Relaxed surfaces of CoGa3B4O12 (R32)

Miller indices refer to the conventional cell with roughly a = 4.5 Å, c = 56.3 Å. A slab's termination, or an adsorbate's site, needn't be the most stable one. Unless it was free, the lattice is the bulk crystal's, which may come from another functional.

A (10-11) slab (32 B, 8 Co, 24 Ga and 96 O atoms), relaxed in r2SCAN with the first 48 atoms held:
160
Lattice="9.0844 0 0 -2.2711 18.8028 0 0 0 21.8682" pbc="T T F"
O 7.709 0.228 5.814
O 1.407 13.722 5.857
O 5.941 13.711 5.86
O -1.062 12.377 6.019
O 3.48 12.375 6.015
O -0.694 16.203 5.986
O 3.904 16.17 5.993
Ga 2.294 15.33 6.229
Ga 6.801 15.326 6.232
O 3.133 6.595 6.333
B 2.212 12.623 6.335
B 6.754 12.618 6.339
B 8.747 0.755 6.446
O 7.69 6.585 6.356
O 1.061 5.244 6.52
O 5.61 5.25 6.526
O 0.688 9.08 6.491
O 5.232 9.075 6.492
Ga 2.274 8.202 6.709
Ga 6.816 8.195 6.715
B 2.33 5.507 6.834
B 6.881 5.488 6.837
O 0.793 0.133 6.92
O 8.43 2.059 7.031
O 3 18.766 7.047
Co 6.654 1.057 7.125
O 3.835 2.194 7.064
B -0.089 16.561 7.149
O 1.307 16.681 7.129
Co 2.337 1.271 7.164
B 4.463 16.595 7.156
O 5.871 16.672 7.19
O 1.54 11.903 7.344
O 6.083 11.899 7.348
Ga -0.009 13.006 7.417
Ga 4.53 13.002 7.414
B 0.075 9.437 7.648
B 4.618 9.436 7.648
O 3.227 9.558 7.617
O 7.768 9.555 7.619
O -1.483 14.322 7.617
O 3.06 14.316 7.619
O 7.562 4.769 7.841
O 2.995 4.813 7.857
Ga 0.015 5.897 7.917
Ga 4.559 5.882 7.924
O 1.485 7.209 8.111
O 6.027 7.203 8.113
O 1.385 2.503 8.145
B 0.024 2.382 8.209
B 4.511 2.397 8.22
O 5.891 2.44 8.182
O -0.721 16.721 8.379
O 3.817 16.715 8.391
Co 6.827 17.831 8.424
Co 2.298 17.869 8.414
O 2.982 0.148 8.492
O 7.505 0.163 8.505
O 0.946 14.341 8.694
O 5.485 14.365 8.713
Ga 2.243 10.794 8.85
O -0.717 11.932 8.841
O 3.825 11.931 8.838
B 2.322 14.347 8.774
B 6.859 14.361 8.776
O 0.704 9.618 8.875
O 5.246 9.618 8.876
Ga 6.786 10.793 8.852
O 3.59 7.273 9.216
O 8.132 7.269 9.215
O 0.728 4.846 9.341
O 5.264 4.851 9.346
B 2.216 7.266 9.279
B 6.757 7.262 9.281
O 8.437 2.531 9.39
O 3.86 2.555 9.43
Ga 2.331 3.724 9.388
Ga 6.828 3.683 9.365
O 5.426 0.243 9.683
O 0.906 0.252 9.676
B 2.284 0.257 9.668
B 6.792 0.255 9.67
B -0.04 12.03 10.021
B 4.504 12.036 10.016
O -1.548 14.424 9.967
O 2.987 14.408 9.969
Ga 0.049 15.557 9.971
Ga 4.531 15.606 9.986
O 1.57 16.739 9.951
O 6.139 16.777 9.966
O 1.324 12.012 10.136
O 5.868 12.025 10.132
B 0.045 4.95 10.515
B 4.594 4.954 10.529
O 1.544 7.337 10.474
O 6.086 7.335 10.476
Ga -0.03 8.489 10.526
Ga 4.509 8.487 10.528
O 7.515 9.668 10.548
O 7.765 4.937 10.62
O 2.973 9.668 10.55
O 3.23 4.952 10.651
O 2.984 0.367 10.846
O 7.513 0.356 10.831
Co 0.028 1.486 10.924
Co 4.583 1.426 10.957
O 1.576 2.593 10.995
O 6.11 2.588 10.975
O -0.806 12.1 11.139
O 3.74 12.103 11.134
B 6.819 16.927 11.142
O -0.908 16.784 11.211
O 3.595 16.844 11.203
B 2.213 16.907 11.167
Ga 2.27 13.351 11.479
Ga 6.81 13.366 11.473
O 0.747 14.495 11.529
O 5.301 14.559 11.546
O 0.814 5.011 11.632
O 5.367 5.004 11.637
O 0.943 9.741 11.791
O 5.483 9.747 11.785
B 2.334 9.887 11.769
B 6.873 9.883 11.767
Ga 2.28 6.268 11.987
Ga 6.825 6.263 11.985
O -0.744 7.422 12.078
O 3.798 7.418 12.086
O 3.615 2.61 12.246
B 6.772 2.742 12.195
O 8.177 2.655 12.158
B 2.221 2.759 12.223
Co 0.029 18.062 12.156
Co 4.394 18.256 12.207
O 5.287 0.528 12.33
O 1.52 17.148 12.314
O 6.161 17.289 12.327
O 0.786 0.411 12.422
B 0.067 13.787 12.523
B 4.615 13.816 12.517
Ga -0.033 11.129 12.586
Ga 4.514 11.141 12.579
O 2.927 10.32 12.911
O 7.465 10.308 12.913
O 5.432 12.708 12.949
O -1.2 14.001 12.859
O 3.346 13.998 12.853
B 6.468 18.593 12.897
Ga 0.044 4.005 13.049
B -0.058 6.673 13.046
O 0.879 12.688 12.978
Ga 4.61 3.987 13.055
B 4.487 6.664 13.05
O 1.629 3.168 13.374
O 6.22 3.188 13.352
O 1.21 6.872 13.381
O 5.756 6.871 13.38
O 7.693 0.316 13.515
O 3.685 5.547 13.471
O 8.216 5.561 13.468

A (10-11) slab with NH3 added as an adsorbate (32 B, 8 Co, 24 Ga, 3 H, 1 N and 96 O atoms), relaxed in r2SCAN with the first 48 atoms held:
164
Lattice="9.0844 0 0 -2.2711 18.8028 0 0 0 21.8682" pbc="T T F"
O 7.71 0.32 5.814
O 3.678 5.63 5.857
O 8.211 5.64 5.861
O 1.577 3.15 5.987
O 6.176 3.182 5.994
O 1.209 6.974 6.019
O 5.751 6.977 6.016
Ga -0.013 4.025 6.233
Ga 4.565 4.021 6.229
B -0.059 6.733 6.34
B 4.483 6.729 6.336
O 0.862 12.756 6.333
O 5.418 12.766 6.355
B 6.476 18.596 6.447
O 2.961 10.276 6.493
O 7.502 10.271 6.492
O -1.21 14.107 6.521
O 3.339 14.101 6.526
Ga 0.003 11.15 6.71
Ga 4.545 11.156 6.715
B 0.058 13.844 6.834
B 4.61 13.863 6.837
O 0.795 0.415 6.919
O 5.272 0.586 7.048
O 6.159 17.292 7.032
O 3.578 2.671 7.13
B 2.182 2.79 7.149
O 1.564 17.156 7.065
Co 4.383 18.294 7.125
O 8.143 2.679 7.192
B 6.735 2.757 7.157
Co 0.067 18.08 7.164
O 3.81 7.45 7.344
O -0.731 7.452 7.349
Ga 2.262 6.346 7.417
Ga 6.802 6.349 7.415
O 0.788 5.03 7.617
O 5.331 5.035 7.62
O 0.956 9.793 7.618
O 5.497 9.796 7.62
B 2.347 9.916 7.648
B 6.888 9.915 7.649
O 5.291 14.582 7.841
Ga 2.288 13.47 7.925
Ga 6.828 13.455 7.918
O 0.724 14.539 7.857
O -0.786 12.143 8.112
O 3.756 12.149 8.113
O -0.886 16.846 8.146
O 3.619 16.91 8.183
B 2.24 16.954 8.22
B 6.837 16.968 8.209
Co 0.015 1.52 8.424
Co 4.568 1.482 8.414
O 1.551 2.628 8.379
O 6.087 2.634 8.391
O 2.982 0.399 8.492
O 7.505 0.384 8.505
O 3.219 5.013 8.694
O 7.758 4.981 8.706
B 0.046 4.99 8.777
B 4.595 5.009 8.776
O 1.558 7.417 8.841
O 6.099 7.413 8.87
Ga -0.03 8.546 8.856
Ga 4.523 8.556 8.854
O 2.975 9.737 8.873
O 7.518 9.732 8.874
O 1.317 12.081 9.215
O 5.865 12.085 9.214
B -0.058 12.084 9.279
B 4.491 12.092 9.279
O -1.542 14.503 9.346
O 2.992 14.501 9.348
Ga 0.06 15.627 9.387
Ga 4.556 15.668 9.364
O 1.589 16.796 9.43
O 6.165 16.817 9.391
O 0.905 0.293 9.676
B 2.284 0.291 9.668
O 5.425 0.301 9.682
B 6.791 0.292 9.67
O 3.838 2.613 9.951
O 8.413 2.562 9.958
Ga 6.802 3.743 9.978
Ga 2.325 3.806 9.975
O 0.725 4.928 9.968
O 5.262 4.947 9.969
B 2.235 7.317 10.02
O 3.599 7.343 10.138
B 6.778 7.329 10.061
O 8.148 7.318 10.138
O 0.695 9.677 10.535
O 5.228 9.689 10.517
Ga 6.786 10.832 10.516
Ga 2.237 10.862 10.503
O -0.729 12.009 10.475
O 3.813 12.026 10.472
B 2.321 14.396 10.529
B 6.858 14.393 10.519
O 5.495 14.413 10.627
O 0.957 14.399 10.653
O 2.982 0.179 10.847
O 7.51 0.187 10.832
Co 6.84 17.864 10.924
O -0.699 16.751 10.998
O 3.836 16.759 10.978
Co 2.311 17.925 10.958
B 0.006 2.424 11.136
O 1.467 7.248 11.138
B 4.482 2.441 11.166
O 5.863 2.494 11.198
O 1.363 2.573 11.211
O 6.032 7.28 11.191
O 7.575 4.74 11.517
O 3.038 4.872 11.525
Ga -0.013 5.98 11.483
Ga 4.572 6.018 11.482
O -1.459 14.323 11.64
O 3.092 14.342 11.64
B 0.044 9.466 11.743
B 4.581 9.465 11.73
O 3.188 9.627 11.741
O 7.747 9.594 11.768
Ga 0.006 13.07 11.983
Ga 4.55 13.079 11.975
O 1.527 11.936 12.084
O 6.068 11.926 12.077
Co 6.664 1.094 12.205
Co 2.298 1.291 12.151
B -0.052 16.589 12.224
B 4.499 16.606 12.197
O 1.341 16.741 12.249
O 5.903 16.695 12.16
O 5.285 0.02 12.331
O 8.431 2.059 12.321
O 3.788 2.203 12.314
O 0.785 0.136 12.419
B 6.903 5.493 12.494
B 2.353 5.57 12.519
Ga 2.257 8.229 12.549
O 5.632 5.321 12.848
Ga 6.798 8.241 12.764
B 8.737 0.76 12.893
O 1.091 5.346 12.86
O 7.731 6.57 12.917
O 5.135 9.036 12.875
O 0.666 9.062 12.901
O 3.16 6.676 12.984
B 2.216 12.69 13.046
B 6.755 12.674 13.039
Ga 6.855 15.346 13.045
Ga 2.337 15.363 13.051
O -1.064 12.447 13.387
O 3.485 12.481 13.382
O -0.644 16.179 13.377
O 3.948 16.16 13.355
O 7.696 0.236 13.519
O 1.413 13.803 13.478
O 5.955 13.785 13.479
H -0.629 9.066 14.387
N 7.463 8.883 14.565
H 7.011 9.75 14.836
H 7.374 8.209 15.318

A (10-11) slab with NH3 added as an adsorbate (32 B, 8 Co, 24 Ga, 3 H, 1 N and 96 O atoms), relaxed in r2SCAN with the first 48 atoms held:
164
Lattice="9.0844 0 0 -2.2711 18.8028 0 0 0 21.8682" pbc="T T F"
O 7.709 0.228 5.814
O 1.407 13.722 5.857
O 5.941 13.711 5.86
O -1.062 12.377 6.019
O 3.48 12.375 6.015
O -0.694 16.203 5.986
O 3.904 16.17 5.993
Ga 2.294 15.33 6.229
Ga 6.801 15.326 6.232
O 3.133 6.595 6.333
B 2.212 12.623 6.335
B 6.754 12.618 6.339
B 8.747 0.755 6.446
O 7.69 6.585 6.356
O 1.061 5.244 6.52
O 5.61 5.25 6.526
O 0.688 9.08 6.491
O 5.232 9.075 6.492
Ga 2.274 8.202 6.709
Ga 6.816 8.195 6.715
B 2.33 5.507 6.834
B 6.881 5.488 6.837
O 0.793 0.133 6.92
O 8.43 2.059 7.031
O 3 18.766 7.047
Co 6.654 1.057 7.125
O 3.835 2.194 7.064
B -0.089 16.561 7.149
O 1.307 16.681 7.129
Co 2.337 1.271 7.164
B 4.463 16.595 7.156
O 5.871 16.672 7.19
O 1.54 11.903 7.344
O 6.083 11.899 7.348
Ga -0.009 13.006 7.417
Ga 4.53 13.002 7.414
B 0.075 9.437 7.648
B 4.618 9.436 7.648
O 3.227 9.558 7.617
O 7.768 9.555 7.619
O -1.483 14.322 7.617
O 3.06 14.316 7.619
O 7.562 4.769 7.841
O 2.995 4.813 7.857
Ga 0.015 5.897 7.917
Ga 4.559 5.882 7.924
O 1.485 7.209 8.111
O 6.027 7.203 8.113
O 1.385 2.508 8.139
B 0.025 2.384 8.207
B 4.515 2.4 8.217
O 5.894 2.445 8.179
O -0.72 16.721 8.38
O 3.818 16.715 8.391
Co 6.829 17.832 8.423
Co 2.299 17.869 8.413
O 2.981 0.147 8.489
O 7.509 0.162 8.503
O 0.947 14.345 8.695
O 5.485 14.368 8.714
O -0.717 11.935 8.841
O 3.825 11.935 8.839
B 2.322 14.35 8.775
B 6.86 14.363 8.776
O 0.704 9.62 8.875
O 5.245 9.62 8.875
Ga 2.245 10.793 8.85
Ga 6.787 10.79 8.856
O 3.589 7.27 9.214
O 8.13 7.275 9.207
O 5.261 4.856 9.347
B 2.214 7.262 9.281
B 6.757 7.264 9.282
O 8.437 2.532 9.387
O 3.862 2.556 9.425
Ga 2.323 3.728 9.389
Ga 6.832 3.697 9.367
O 0.726 4.855 9.372
O 5.43 0.24 9.678
O 0.905 0.253 9.676
B 2.283 0.26 9.664
B 6.795 0.256 9.667
B -0.039 12.036 10.019
B 4.504 12.041 10.017
O -1.549 14.43 9.967
O 2.987 14.414 9.97
Ga 0.05 15.559 9.97
Ga 4.532 15.608 9.984
O 1.572 16.741 9.957
O 6.139 16.782 9.969
O 1.326 12.018 10.134
O 5.867 12.032 10.134
B 4.591 4.961 10.527
O 1.541 7.334 10.473
O 6.085 7.338 10.477
Ga -0.032 8.495 10.513
Ga 4.504 8.477 10.53
O 2.975 9.671 10.549
O 7.511 9.688 10.536
B 0.041 4.934 10.559
O 7.757 4.942 10.626
O 3.227 4.95 10.653
O 2.987 0.368 10.839
O 7.512 0.363 10.831
Co 4.586 1.429 10.943
Co 0.024 1.5 10.919
O 1.583 2.584 10.966
O 6.111 2.597 10.96
O -0.803 12.113 11.138
O 3.738 12.108 11.135
B 6.819 16.933 11.144
O -0.909 16.785 11.216
B 2.215 16.913 11.171
O 3.598 16.853 11.209
Ga 2.269 13.355 11.479
Ga 6.809 13.371 11.473
O 0.746 14.5 11.531
O 5.3 14.563 11.548
O 5.365 5.013 11.637
O 0.792 4.978 11.687
O 5.481 9.745 11.782
O 0.945 9.754 11.783
B 2.334 9.89 11.767
B 6.871 9.89 11.757
Ga 2.249 6.251 11.989
Ga 6.835 6.27 12.001
O -0.747 7.475 12.047
O 8.177 2.668 12.149
O 3.777 7.406 12.078
Co 0.03 18.067 12.146
O 3.638 2.597 12.193
B 6.781 2.747 12.172
B 2.24 2.759 12.184
Co 4.392 18.264 12.209
O 5.29 0.539 12.326
O 1.52 17.156 12.317
O 6.16 17.299 12.329
O 0.788 0.419 12.429
B 0.065 13.791 12.523
B 4.613 13.818 12.518
Ga -0.034 11.133 12.579
Ga 4.516 11.14 12.574
O 2.93 10.319 12.911
O 7.461 10.317 12.904
O -1.202 14.007 12.861
O 3.344 14.003 12.856
B 6.47 18.597 12.9
Ga 4.582 3.987 13.016
B -0.076 6.717 13.021
B 4.471 6.665 13.044
O 0.877 12.692 12.981
O 5.429 12.711 12.952
Ga 0.028 3.969 13.225
O 1.696 3.168 13.34
O 6.192 3.17 13.337
O 8.184 5.637 13.434
O 1.194 6.904 13.376
O 5.734 6.883 13.381
O 7.707 0.315 13.546
O 3.674 5.541 13.475
H 7.442 3.105 14.8
N 8.439 3.247 14.987
H -0.223 2.346 15.184
H 8.554 3.868 15.779

A (10-11) slab with NH3 added as an adsorbate (32 B, 8 Co, 24 Ga, 3 H, 1 N and 96 O atoms), relaxed in r2SCAN with the first 48 atoms held:
164
Lattice="9.0844 0 0 -2.2711 18.8028 0 0 0 21.8682" pbc="T T F"
O 7.709 0.228 5.814
O 1.407 13.722 5.857
O 5.941 13.711 5.86
O -1.062 12.377 6.019
O 3.48 12.375 6.015
O -0.694 16.203 5.986
O 3.904 16.17 5.993
Ga 2.294 15.33 6.229
Ga 6.801 15.326 6.232
O 3.133 6.595 6.333
B 2.212 12.623 6.335
B 6.754 12.618 6.339
B 8.747 0.755 6.446
O 7.69 6.585 6.356
O 1.061 5.244 6.52
O 5.61 5.25 6.526
O 0.688 9.08 6.491
O 5.232 9.075 6.492
Ga 2.274 8.202 6.709
Ga 6.816 8.195 6.715
B 2.33 5.507 6.834
B 6.881 5.488 6.837
O 0.793 0.133 6.92
O 8.43 2.059 7.031
O 3 18.766 7.047
Co 6.654 1.057 7.125
O 3.835 2.194 7.064
B -0.089 16.561 7.149
O 1.307 16.681 7.129
Co 2.337 1.271 7.164
B 4.463 16.595 7.156
O 5.871 16.672 7.19
O 1.54 11.903 7.344
O 6.083 11.899 7.348
Ga -0.009 13.006 7.417
Ga 4.53 13.002 7.414
B 0.075 9.437 7.648
B 4.618 9.436 7.648
O 3.227 9.558 7.617
O 7.768 9.555 7.619
O -1.483 14.322 7.617
O 3.06 14.316 7.619
O 7.562 4.769 7.841
O 2.995 4.813 7.857
Ga 0.015 5.897 7.917
Ga 4.559 5.882 7.924
O 1.485 7.209 8.111
O 6.027 7.203 8.113
O 1.385 2.509 8.136
B 0.025 2.386 8.204
B 4.514 2.4 8.217
O 5.893 2.444 8.177
O -0.72 16.721 8.381
O 3.818 16.715 8.392
Co 6.829 17.833 8.423
Co 2.3 17.869 8.413
O 2.983 0.146 8.487
O 7.508 0.162 8.502
O 0.948 14.346 8.697
O 5.486 14.37 8.716
O -0.718 11.935 8.841
O 3.825 11.935 8.839
B 2.324 14.352 8.775
B 6.86 14.364 8.777
O 0.704 9.62 8.875
O 5.244 9.62 8.875
Ga 2.245 10.792 8.85
Ga 6.787 10.789 8.856
O 3.588 7.271 9.215
O 8.129 7.276 9.208
O 5.258 4.855 9.344
B 2.213 7.262 9.282
B 6.756 7.265 9.283
O 8.437 2.533 9.384
O 3.86 2.554 9.424
Ga 2.321 3.73 9.387
Ga 6.83 3.697 9.363
O 0.724 4.855 9.373
O 5.43 0.24 9.678
O 0.907 0.253 9.671
B 2.284 0.258 9.662
B 6.795 0.256 9.666
B -0.039 12.036 10.019
B 4.504 12.041 10.016
O -1.547 14.432 9.968
O 2.989 14.418 9.971
Ga 0.052 15.561 9.971
Ga 4.534 15.611 9.986
O 1.577 16.742 9.958
O 6.14 16.784 9.972
O 1.325 12.018 10.135
O 5.868 12.032 10.134
B 4.587 4.963 10.524
O 1.54 7.333 10.475
O 6.084 7.338 10.478
Ga -0.033 8.489 10.518
Ga 4.502 8.474 10.533
O 7.513 9.685 10.54
B 0.039 4.933 10.561
O 7.754 4.943 10.625
O 2.975 9.671 10.551
O 3.223 4.949 10.651
O 2.988 0.365 10.838
O 7.515 0.364 10.828
Co 4.585 1.43 10.943
Co 0.026 1.5 10.91
O 1.585 2.587 10.961
O 6.105 2.599 10.95
O -0.804 12.113 11.138
O 3.738 12.11 11.135
B 6.82 16.938 11.146
O -0.907 16.791 11.216
B 2.219 16.922 11.172
O 3.603 16.868 11.211
Ga 2.268 13.356 11.478
Ga 6.809 13.371 11.472
O 0.747 14.502 11.533
O 5.3 14.566 11.55
O 5.36 5.017 11.633
O 0.787 4.975 11.69
O 5.481 9.745 11.784
O 0.945 9.751 11.787
B 2.334 9.889 11.769
B 6.871 9.888 11.761
Ga 2.247 6.245 11.994
Ga 6.835 6.263 12
O 8.175 2.665 12.126
O 3.775 7.404 12.081
O -0.746 7.461 12.053
O 3.636 2.598 12.196
B 2.237 2.763 12.182
B 6.779 2.757 12.159
Co 0.032 18.071 12.151
Co 4.399 18.273 12.212
O 5.295 0.547 12.329
O 1.524 17.163 12.319
O 6.162 17.304 12.333
O 0.787 0.422 12.415
B 0.064 13.792 12.523
B 4.613 13.82 12.518
Ga -0.034 11.132 12.578
Ga 4.515 11.141 12.572
O 2.929 10.321 12.913
O 7.462 10.317 12.908
O -1.202 14.008 12.86
O 3.343 14.005 12.855
B 6.476 18.599 12.902
Ga 4.59 3.986 13.016
B -0.076 6.703 13.029
B 4.47 6.66 13.043
O 0.876 12.693 12.981
O 5.428 12.712 12.951
Ga 0.008 3.954 13.227
O 1.688 3.169 13.336
O 6.209 3.188 13.325
O 8.183 5.624 13.445
O 1.193 6.894 13.383
O 5.734 6.877 13.38
O 3.674 5.537 13.475
O 7.726 0.317 13.57
H 8.116 2.195 14.705
N 8.464 3.126 14.962
H 7.693 3.654 15.352
H 0.118 3.031 15.649

A (10-11) slab with NH3 added as an adsorbate (32 B, 8 Co, 24 Ga, 3 H, 1 N and 96 O atoms), relaxed in r2SCAN with the first 48 atoms held:
164
Lattice="9.0844 0 0 -2.2711 18.8028 0 0 0 21.8682" pbc="T T F"
O 7.71 0.32 5.814
O 3.678 5.63 5.857
O 8.211 5.64 5.861
O 1.577 3.15 5.987
O 6.176 3.182 5.994
O 1.209 6.974 6.019
O 5.751 6.977 6.016
Ga -0.013 4.025 6.233
Ga 4.565 4.021 6.229
B -0.059 6.733 6.34
B 4.483 6.729 6.336
O 0.862 12.756 6.333
O 5.418 12.766 6.355
B 6.476 18.596 6.447
O 2.961 10.276 6.493
O 7.502 10.271 6.492
O -1.21 14.107 6.521
O 3.339 14.101 6.526
Ga 0.003 11.15 6.71
Ga 4.545 11.156 6.715
B 0.058 13.844 6.834
B 4.61 13.863 6.837
O 0.795 0.415 6.919
O 5.272 0.586 7.048
O 6.159 17.292 7.032
O 3.578 2.671 7.13
B 2.182 2.79 7.149
O 1.564 17.156 7.065
Co 4.383 18.294 7.125
O 8.143 2.679 7.192
B 6.735 2.757 7.157
Co 0.067 18.08 7.164
O 3.81 7.45 7.344
O -0.731 7.452 7.349
Ga 2.262 6.346 7.417
Ga 6.802 6.349 7.415
O 0.788 5.03 7.617
O 5.331 5.035 7.62
O 0.956 9.793 7.618
O 5.497 9.796 7.62
B 2.347 9.916 7.648
B 6.888 9.915 7.649
O 5.291 14.582 7.841
Ga 2.288 13.47 7.925
Ga 6.828 13.455 7.918
O 0.724 14.539 7.857
O -0.786 12.143 8.112
O 3.756 12.149 8.113
O -0.886 16.846 8.144
O 3.619 16.911 8.182
B 2.24 16.956 8.222
B 6.836 16.965 8.207
Co 0.01 1.514 8.424
Co 4.572 1.477 8.416
O 1.546 2.633 8.378
O 6.087 2.639 8.389
O 2.984 0.401 8.487
O 7.507 0.384 8.51
O 3.216 5.015 8.694
O 7.753 4.988 8.714
B 0.043 4.991 8.774
B 4.591 5.005 8.773
O 1.553 7.42 8.843
O 6.096 7.417 8.847
Ga 4.513 8.559 8.848
Ga -0.027 8.558 8.851
O 2.975 9.735 8.876
O 7.517 9.73 8.877
O 1.319 12.076 9.216
O 5.861 12.078 9.214
B -0.055 12.084 9.28
B 4.487 12.089 9.281
O -1.54 14.501 9.342
O 2.995 14.498 9.348
Ga 0.062 15.635 9.393
Ga 4.554 15.675 9.367
O 1.594 16.798 9.433
O 6.164 16.811 9.387
O 0.906 0.293 9.669
B 2.286 0.286 9.663
O 5.437 0.309 9.692
B 6.81 0.29 9.696
O 3.833 2.612 9.935
O 8.399 2.573 9.969
Ga 6.793 3.726 9.969
Ga 2.31 3.783 9.953
O 0.722 4.929 9.964
O 5.257 4.941 9.968
B 2.235 7.322 10.02
B 6.772 7.303 10.024
O 3.598 7.34 10.136
O 8.136 7.323 10.143
Ga 2.239 10.87 10.529
Ga 6.782 10.865 10.525
O -0.725 12.009 10.476
O 3.817 12.014 10.477
B 2.325 14.398 10.53
B 6.859 14.399 10.514
O 0.705 9.679 10.554
O 5.251 9.673 10.553
O 5.495 14.412 10.621
O 0.961 14.396 10.653
O 2.985 0.178 10.839
O 7.508 0.179 10.854
Co 6.833 17.866 10.911
O -0.696 16.749 10.994
O 3.835 16.766 10.986
Co 2.329 17.947 10.971
B -0.006 2.425 11.143
O 1.471 7.247 11.141
O 6.01 7.222 11.149
B 4.473 2.447 11.151
O 5.849 2.512 11.186
O 1.35 2.579 11.205
O 7.579 4.792 11.548
O 3.011 4.856 11.527
Ga 0.002 5.982 11.462
Ga 4.541 5.981 11.478
O -1.458 14.334 11.632
O 3.099 14.348 11.639
B 0.064 9.463 11.772
B 4.607 9.463 11.77
O 3.218 9.611 11.791
O 7.757 9.601 11.79
Ga 0.013 13.087 11.987
Ga 4.558 13.092 11.985
Co 2.275 1.289 12.132
O 1.529 11.934 12.087
O 6.071 11.926 12.079
B -0.05 16.592 12.22
B 4.501 16.615 12.2
O 5.904 16.697 12.158
Co 6.644 1.171 12.326
O 8.443 2.065 12.343
O 3.758 2.228 12.294
O 1.343 16.744 12.251
O 0.787 0.127 12.395
O 5.232 0.058 12.376
B 6.891 5.531 12.514
B 2.336 5.568 12.519
Ga 2.245 8.223 12.581
Ga 6.786 8.213 12.578
B 8.747 0.745 12.886
O 5.625 5.289 12.86
O 1.07 5.363 12.864
O 0.655 9.035 12.917
O 5.198 9.027 12.914
O 7.684 6.638 12.967
O 3.16 6.66 12.978
B 6.759 12.678 13.044
Ga 6.857 15.349 13.042
B 2.22 12.69 13.05
Ga 2.34 15.371 13.051
O -1.057 12.476 13.38
O 3.489 12.479 13.379
O -0.644 16.184 13.374
O 3.948 16.172 13.36
O 1.419 13.806 13.472
O 5.949 13.789 13.468
O 7.739 0.228 13.56
H 5.907 3.162 13.609
N 5.978 2.165 13.816
H 5.039 1.821 13.986
H 6.579 1.988 14.613
